Relaxed crystal structures

Sc4SbS3 (P63/mmc), relaxed in r2SCAN:
{"group": "P6_3/mmc", "cell": {"a": 3.77, "c": 25.193}, "sites": [["Sc", "4e", 0, 0, 0.1742], ["Sc", "4f", "1/3", "2/3", 0.0597], ["Sb", "2c", "1/3", "2/3", 0.25], ["S", "2a", 0, 0, 0], ["S", "4f", "1/3", "2/3", 0.6173]]}
